Relaxed structures from a DFT study of Mg in place of Zn paired with a vacancy of O at the 180° domain wall on (21-30) in wurtzite ZnO

They can include metastable forms and reference structures, such as a clean host or a free molecule. Learned potentials proposed many of the starting structures, and made any amorphous part.

The defect with the wall at one place (MgO107Zn107), relaxed in r2SCAN+rVV10:
215
Lattice="10.3901 0 0 0 8.5351 0 -0.0003 3.0373 28.6637" pbc="T T T"
O 2.865 0.242 0.389
O 8.058 0.242 0.39
Zn 4.896 0.258 0.401
Zn 10.088 0.259 0.402
O 0.266 2.071 0.757
Zn 2.296 2.051 0.76
O 5.462 2.071 0.756
Zn 7.492 2.053 0.763
O 2.862 5.736 1.463
Zn 4.89 5.743 1.48
O 8.054 5.734 1.468
Zn 10.081 5.743 1.482
O 0.284 7.57 1.803
Zn 2.261 7.559 1.787
O 5.481 7.569 1.802
Zn 7.457 7.56 1.793
O 2.88 2.686 2.507
Zn 4.854 2.689 2.503
O 8.074 2.685 2.514
Zn 10.047 2.689 2.504
O 0.282 4.515 2.87
Zn 2.257 4.515 2.855
O 5.479 4.515 2.868
Zn 7.453 4.516 2.868
O 2.876 8.173 3.558
Zn 4.848 8.178 3.566
O 8.069 8.172 3.568
Zn 10.042 8.178 3.568
O 0.278 1.471 3.921
Zn 2.251 1.465 3.917
O 5.474 1.471 3.92
Zn 7.447 1.467 3.929
O 2.876 5.121 4.623
Zn 4.849 5.123 4.631
O 8.068 5.118 4.641
Zn 10.04 5.124 4.632
O 0.277 6.955 4.974
Zn 2.252 6.953 4.966
O 5.473 6.956 4.972
Zn 7.447 6.954 4.981
O 2.875 2.075 5.678
Zn 4.85 2.077 5.682
O 8.068 2.076 5.694
Zn 10.041 2.076 5.683
O 0.274 3.906 6.042
Zn 2.249 3.905 6.031
O 5.474 3.906 6.039
Zn 7.448 3.907 6.065
O 2.873 7.559 6.731
Zn 4.848 7.561 6.735
Zn 10.04 7.561 6.736
O 8.066 7.558 6.75
O 0.276 0.855 7.092
Zn 2.25 0.854 7.085
O 5.471 0.855 7.09
Zn 7.444 0.856 7.108
O 2.874 4.513 7.792
Zn 4.85 4.513 7.801
O 8.061 4.507 7.841
Zn 10.034 4.513 7.801
Zn 2.246 6.342 8.14
O 5.471 6.345 8.146
O 0.271 6.344 8.15
Zn 7.444 6.35 8.174
O 2.87 1.462 8.849
Zn 4.845 1.462 8.851
O 8.069 1.461 8.872
Zn 10.041 1.461 8.852
O 0.272 3.293 9.209
Zn 2.248 3.293 9.196
O 5.472 3.289 9.204
Zn 7.443 3.284 9.266
O 2.868 6.949 9.903
Zn 4.844 6.953 9.907
O 8.061 6.963 9.945
Zn 10.036 6.952 9.911
O 0.271 8.781 10.268
Zn 2.248 8.777 10.257
O 5.47 8.78 10.259
Zn 7.441 8.807 10.308
O 2.879 3.9 10.956
Zn 4.859 3.89 10.969
Zn 10.021 3.897 10.96
O 8.048 3.862 11.055
O 0.268 5.725 11.318
Zn 2.245 5.726 11.308
O 5.468 5.726 11.304
Zn 7.439 5.717 11.335
O 2.881 9.386 12.017
Zn 4.864 9.393 12.026
Zn 10.017 9.388 12.02
O 8.043 9.437 12.079
Zn 2.235 2.67 12.333
O 0.258 2.683 12.376
O 5.49 2.683 12.378
Zn 7.473 2.75 12.617
O 2.877 6.338 13.065
Zn 4.856 6.327 13.071
O 8.05 6.274 13.124
Zn 10.023 6.351 13.072
Zn 7.444 8.126 13.438
O 0.265 8.171 13.43
Zn 2.241 8.162 13.414
O 5.473 8.151 13.416
O 2.822 3.294 14.112
Zn 4.786 3.293 14.112
Mg 10.11 3.296 14.129
Zn 7.48 4.855 14.431
O 0.269 5.115 14.469
Zn 2.246 5.14 14.483
O 5.497 5.089 14.456
O 2.886 8.772 15.173
Zn 4.866 8.785 15.179
Zn 10.023 8.8 15.2
O 8.05 8.868 15.163
Zn 7.492 2.245 15.278
Zn 2.284 2.047 15.511
O 0.25 2.083 15.512
O 5.464 2.074 15.47
O 8.029 5.715 16.136
O 2.885 5.738 16.216
Zn 4.925 5.739 16.198
Zn 10.059 5.777 16.202
Zn 7.483 7.553 16.5
Zn 2.3 7.543 16.57
O 0.263 7.572 16.574
O 5.461 7.556 16.566
O 7.564 2.678 17.24
Zn 5.541 2.673 17.332
Zn 0.299 2.705 17.375
O 2.328 2.678 17.363
Zn 2.925 4.479 17.723
O 4.952 4.481 17.708
Zn 8.081 4.491 17.688
O 10.114 4.519 17.71
Zn 0.311 8.183 18.444
O 2.337 8.172 18.427
Zn 5.524 8.167 18.43
O 7.549 8.156 18.381
Zn 2.954 9.991 18.747
O 4.93 9.998 18.74
Zn 8.126 9.996 18.67
O 10.102 10.005 18.758
O 7.515 5.117 19.442
Zn 0.348 5.126 19.453
O 2.322 5.12 19.462
Zn 5.542 5.117 19.454
Zn 2.945 6.948 19.814
O 4.92 6.944 19.817
Zn 8.139 6.95 19.792
O 10.113 6.949 19.825
Zn 0.351 10.611 20.519
O 2.325 10.604 20.514
Zn 5.553 10.609 20.509
O 7.525 10.601 20.465
Zn 2.948 3.896 20.871
O 4.921 3.898 20.868
Zn 8.146 3.892 20.85
O 10.118 3.905 20.867
Zn 0.351 7.561 21.585
O 2.324 7.556 21.58
Zn 5.548 7.557 21.579
O 7.52 7.555 21.562
Zn 2.948 9.387 21.924
O 4.924 9.39 21.919
Zn 8.139 9.392 21.895
O 10.114 9.391 21.926
Zn 0.348 4.51 22.63
O 2.322 4.508 22.63
Zn 5.547 4.508 22.628
O 7.521 4.504 22.613
Zn 2.948 6.337 22.988
O 4.922 6.337 22.985
Zn 8.141 6.337 22.975
O 10.114 6.339 22.989
Zn 0.346 9.996 23.692
O 2.322 9.992 23.689
Zn 5.545 9.995 23.687
O 7.52 9.991 23.67
Zn 2.948 3.288 24.036
O 4.921 3.291 24.038
Zn 8.143 3.288 24.027
O 10.115 3.293 24.04
Zn 0.348 6.949 24.749
O 2.321 6.943 24.749
Zn 5.545 6.949 24.747
O 7.518 6.942 24.74
Zn 2.948 8.771 25.097
O 4.921 8.778 25.1
Zn 8.141 8.773 25.086
O 10.113 8.778 25.103
Zn 0.342 3.899 25.808
O 2.317 3.899 25.797
Zn 5.539 3.898 25.806
O 7.513 3.898 25.791
Zn 2.942 5.724 26.165
O 4.916 5.728 26.157
Zn 8.136 5.726 26.16
O 10.109 5.728 26.159
Zn 0.338 9.39 26.876
O 2.314 9.38 26.861
Zn 5.535 9.39 26.873
O 7.511 9.379 26.855
Zn 2.908 11.205 27.184
O 4.935 11.213 27.2
Zn 8.102 11.206 27.183
O 10.129 11.214 27.201
O 2.333 6.343 27.91
O 7.531 6.342 27.909
Zn 0.302 6.363 27.907
Zn 5.501 6.362 27.905
Zn 2.902 8.156 28.262
O 4.932 8.172 28.273
Zn 8.094 8.158 28.263
O 10.124 8.173 28.276

The defect with the wall at one place (MgO107Zn107), relaxed in r2SCAN+rVV10:
215
Lattice="10.3901 0 0 0 8.5351 0 -0.0003 3.0373 28.6637" pbc="T T T"
O 2.864 0.244 0.39
O 8.057 0.242 0.391
Zn 4.894 0.259 0.403
Zn 10.087 0.259 0.402
O 0.264 2.072 0.755
Zn 2.295 2.053 0.758
O 5.462 2.072 0.755
Zn 7.491 2.054 0.762
O 2.861 5.736 1.464
Zn 4.889 5.743 1.481
O 8.054 5.735 1.469
Zn 10.082 5.743 1.481
O 0.285 7.569 1.803
Zn 2.261 7.56 1.788
O 5.481 7.569 1.802
Zn 7.457 7.561 1.794
O 2.881 2.686 2.506
Zn 4.855 2.689 2.502
O 8.075 2.686 2.512
Zn 10.048 2.689 2.502
O 0.283 4.515 2.87
Zn 2.258 4.515 2.856
O 5.48 4.515 2.869
Zn 7.454 4.516 2.869
O 2.878 8.173 3.559
Zn 4.85 8.179 3.567
O 8.071 8.173 3.568
Zn 10.043 8.179 3.568
O 0.28 1.472 3.919
Zn 2.253 1.466 3.916
O 5.476 1.472 3.918
Zn 7.449 1.468 3.928
O 2.878 5.121 4.623
Zn 4.851 5.123 4.633
O 8.071 5.118 4.642
Zn 10.043 5.124 4.632
O 0.28 6.955 4.973
Zn 2.255 6.953 4.967
O 5.476 6.956 4.972
Zn 7.45 6.954 4.981
O 2.879 2.076 5.676
Zn 4.853 2.078 5.68
O 8.071 2.076 5.692
Zn 10.044 2.076 5.68
O 0.278 3.906 6.04
Zn 2.253 3.904 6.032
O 5.478 3.906 6.04
Zn 7.451 3.907 6.066
O 2.878 7.559 6.731
Zn 4.853 7.561 6.736
O 8.071 7.558 6.75
Zn 10.044 7.561 6.736
O 0.281 0.855 7.088
Zn 2.255 0.854 7.083
O 5.476 0.856 7.088
Zn 7.449 0.856 7.105
O 2.88 4.513 7.792
Zn 4.855 4.513 7.803
O 8.065 4.508 7.841
Zn 10.039 4.513 7.8
O 0.277 6.343 8.149
Zn 2.252 6.341 8.14
O 5.477 6.345 8.147
Zn 7.45 6.35 8.174
O 2.876 1.463 8.845
Zn 4.851 1.463 8.848
Zn 10.047 1.462 8.847
O 8.075 1.463 8.868
O 0.278 3.293 9.208
Zn 2.254 3.294 9.198
O 5.478 3.29 9.207
Zn 7.45 3.284 9.267
O 2.874 6.948 9.902
Zn 10.043 6.949 9.91
Zn 4.85 6.952 9.908
O 8.068 6.964 9.944
O 0.278 8.779 10.26
Zn 2.253 8.776 10.251
O 5.477 8.78 10.254
Zn 7.449 8.81 10.304
O 2.888 3.901 10.956
Zn 4.869 3.891 10.973
Zn 10.027 3.897 10.959
O 8.054 3.863 11.056
O 0.275 5.724 11.319
Zn 2.252 5.726 11.309
O 5.475 5.728 11.308
Zn 7.446 5.718 11.333
O 2.89 9.386 12.008
Zn 4.872 9.395 12.017
Zn 10.022 9.389 12.008
O 8.05 9.444 12.073
Zn 2.251 2.67 12.336
O 0.272 2.679 12.368
O 5.496 2.683 12.386
Zn 7.482 2.756 12.63
O 2.884 6.34 13.067
Zn 4.865 6.326 13.078
O 8.055 6.28 13.122
Zn 10.03 6.346 13.077
Zn 7.449 8.132 13.426
O 0.274 8.172 13.416
Zn 2.25 8.168 13.407
O 5.478 8.156 13.411
O 2.825 3.288 14.118
Zn 4.79 3.289 14.118
Mg 10.134 3.293 14.118
Zn 7.479 4.856 14.413
O 0.27 5.114 14.474
Zn 2.246 5.138 14.473
O 5.494 5.089 14.464
O 2.889 8.777 15.166
Zn 4.87 8.79 15.17
Zn 10.03 8.783 15.183
O 8.059 8.863 15.153
Zn 7.485 2.242 15.312
O 0.279 2.076 15.518
O 5.5 2.08 15.501
Zn 2.257 2.051 15.55
O 8.053 5.704 16.143
O 2.894 5.728 16.228
Zn 4.875 5.724 16.221
Zn 10.027 5.746 16.237
Zn 2.292 7.548 16.55
O 5.455 7.549 16.547
Zn 7.475 7.551 16.48
O 0.258 7.558 16.558
O 8.042 2.695 17.165
O 2.884 2.691 17.272
Zn 4.924 2.693 17.253
Zn 10.072 2.718 17.26
O 0.265 4.523 17.623
Zn 2.302 4.499 17.621
O 5.46 4.511 17.63
Zn 7.485 4.506 17.585
O 7.539 8.146 18.365
Zn 0.292 8.189 18.42
O 2.322 8.168 18.412
Zn 5.512 8.162 18.408
Zn 8.06 9.977 18.699
Zn 2.917 9.969 18.78
O 4.943 9.975 18.767
O 10.096 9.998 18.761
Zn 0.308 5.133 19.493
O 2.333 5.123 19.48
Zn 5.509 5.124 19.491
O 7.539 5.117 19.452
Zn 2.936 6.945 19.803
O 4.911 6.949 19.813
Zn 8.129 6.946 19.784
O 10.104 6.957 19.815
Zn 0.333 10.607 20.505
O 2.309 10.605 20.519
Zn 5.541 10.605 20.513
O 7.514 10.599 20.477
Zn 8.133 3.893 20.848
Zn 2.938 3.897 20.867
O 4.912 3.894 20.876
O 10.106 3.899 20.875
Zn 0.346 7.566 21.579
O 2.318 7.559 21.573
Zn 5.541 7.564 21.576
O 7.512 7.557 21.557
Zn 2.94 9.387 21.931
O 4.914 9.391 21.93
Zn 8.135 9.389 21.905
O 10.108 9.394 21.927
Zn 0.345 4.51 22.636
O 2.317 4.507 22.633
Zn 5.542 4.509 22.637
O 7.514 4.503 22.617
Zn 2.941 6.338 22.981
O 4.915 6.34 22.981
Zn 8.134 6.338 22.969
O 10.108 6.341 22.982
Zn 0.34 9.997 23.692
O 2.315 9.994 23.694
Zn 5.539 9.996 23.694
O 7.514 9.992 23.675
Zn 2.943 3.289 24.039
O 4.915 3.292 24.043
Zn 8.137 3.289 24.03
O 10.109 3.293 24.043
Zn 0.343 6.95 24.744
O 2.316 6.943 24.744
Zn 5.54 6.949 24.744
O 7.513 6.942 24.736
Zn 2.943 8.771 25.099
O 4.915 8.776 25.104
Zn 8.137 8.772 25.089
O 10.109 8.777 25.103
Zn 0.339 3.9 25.81
O 2.313 3.901 25.8
Zn 5.535 3.9 25.81
O 7.509 3.899 25.794
Zn 2.938 5.727 26.162
O 4.912 5.73 26.156
Zn 8.132 5.727 26.158
O 10.106 5.73 26.156
Zn 0.334 9.39 26.875
O 2.311 9.38 26.863
Zn 5.532 9.389 26.876
O 7.508 9.379 26.858
Zn 2.904 11.206 27.186
O 4.932 11.213 27.202
Zn 8.099 11.207 27.185
O 10.125 11.213 27.202
O 2.33 6.345 27.909
O 7.528 6.343 27.908
Zn 0.3 6.363 27.904
Zn 5.498 6.362 27.904
Zn 2.9 8.157 28.264
O 4.93 8.172 28.275
Zn 8.092 8.158 28.265
O 10.122 8.173 28.276
